Relaxed structures: Ag(111) on V2C(111) (ζ-Fe2N structure)

The metal film is strained to fit the substrate, and the learned potential PET-MAD placed it. DFT then relaxed the substrate's upper half and the film's two nearest planes, with the rest of the film rigid.

The substrate's slab alone (24 C and 48 V atoms), relaxed in r2SCAN+rVV10:
72
Lattice="-3.0155 6.6322 0 -10.4333 -6.6322 0 0 0 28.3228" pbc="T T F"
V -10.901 0.775 5.5
V -4.177 0.775 5.5
V -8.181 0.414 6.039
V -1.457 0.414 6.039
C -8.032 -1.559 6.149
C -9.519 1.931 6.113
C -2.794 1.931 6.113
C -4.323 5.074 6.149
V -6.08 -1.429 6.28
V -2.371 5.203 6.28
V -9.956 -1.666 6.545
V -3.232 -1.666 6.545
C -9.908 -3.612 6.844
V -7.922 -3.432 6.836
C -6.199 3.021 6.844
V -4.213 3.2 6.836
C -11.374 -0.273 6.992
C -4.649 -0.273 6.992
V -8.149 2.971 7.198
V -1.425 2.971 7.198
V -9.802 -5.524 7.429
V -6.093 1.109 7.429
V -9.98 0.838 7.928
V -3.256 0.838 7.928
V -7.927 -0.921 8.219
V -4.218 5.711 8.219
V -11.799 -1.198 8.692
V -5.074 -1.198 8.692
V -9.722 -3.101 8.929
V -6.013 3.531 8.929
C -11.707 -3.174 9.151
C -13.215 0.142 9.151
C -6.491 0.142 9.151
C -7.998 3.458 9.151
V -6.968 -3.331 9.323
V -3.259 3.301 9.323
V -7.872 1.538 9.69
V -1.147 1.538 9.69
C -8.334 -1.956 9.863
C -9.846 1.375 9.874
C -3.122 1.375 9.874
C -4.625 4.676 9.863
V -8.819 -5.342 10.079
V -5.11 1.291 10.079
V -9.752 -0.606 10.328
V -3.027 -0.606 10.328
V -6.908 -0.881 10.801
V -3.2 5.751 10.801
V -11.577 -2.642 11.092
V -4.852 -2.642 11.092
V -8.74 -2.915 11.589
V -5.031 3.717 11.589
V -9.698 1.854 11.823
V -2.974 1.854 11.823
C -10.181 -1.531 12.026
C -3.457 -1.531 12.026
V -10.619 -5.006 12.181
C -8.634 -4.827 12.172
V -6.91 1.627 12.181
C -4.925 1.806 12.172
V -11.6 -0.139 12.467
V -4.876 -0.139 12.467
V -8.752 -0.375 12.742
V -2.028 -0.376 12.742
C -6.801 -0.246 12.87
C -8.327 2.896 12.906
C -1.603 2.896 12.906
C -3.092 6.387 12.87
V -6.65 -2.218 12.974
V -2.941 4.414 12.974
V -10.648 -2.585 13.516
V -6.939 4.047 13.516

The strained film alone (52 Ag atoms), relaxed in r2SCAN+rVV10:
52
Lattice="-3.0155 6.6322 0 -10.4333 -6.6322 0 0 0 28.3228" pbc="T T F"
Ag -9.066 -4.252 15.644
Ag -6.194 -3.742 15.644
Ag -11.028 -2.212 15.644
Ag -8.157 -1.702 15.644
Ag -5.285 -1.191 15.644
Ag -2.413 -0.681 15.644
Ag -12.991 -0.171 15.644
Ag -10.119 0.339 15.644
Ag -7.247 0.849 15.644
Ag -4.376 1.359 15.644
Ag -1.504 1.87 15.644
Ag -6.338 3.4 15.644
Ag -3.467 3.91 15.644
Ag -10.396 -5.199 18.046
Ag -7.525 -4.688 18.046
Ag -9.487 -2.648 18.046
Ag -6.616 -2.138 18.046
Ag -3.744 -1.627 18.046
Ag -11.45 -0.607 18.046
Ag -8.578 -0.097 18.046
Ag -5.706 0.413 18.046
Ag -2.835 0.923 18.046
Ag -7.669 2.454 18.046
Ag -4.797 2.964 18.046
Ag -1.925 3.474 18.046
Ag -3.888 5.515 18.046
Ag -10.824 -3.625 20.42
Ag -7.952 -3.115 20.42
Ag -5.081 -2.605 20.42
Ag -9.915 -1.075 20.42
Ag -7.043 -0.564 20.42
Ag -4.171 -0.054 20.42
Ag -1.3 0.456 20.42
Ag -11.877 0.966 20.42
Ag -9.005 1.476 20.42
Ag -6.134 1.986 20.42
Ag -3.262 2.497 20.42
Ag -5.224 4.537 20.42
Ag -2.353 5.048 20.42
Ag -9.212 -4.136 22.773
Ag -6.341 -3.625 22.773
Ag -11.175 -2.095 22.773
Ag -8.303 -1.585 22.773
Ag -5.432 -1.075 22.773
Ag -2.56 -0.564 22.773
Ag -13.137 -0.054 22.773
Ag -10.266 0.456 22.773
Ag -7.394 0.966 22.773
Ag -4.522 1.476 22.773
Ag -1.651 1.987 22.773
Ag -6.485 3.517 22.773
Ag -3.613 4.027 22.773
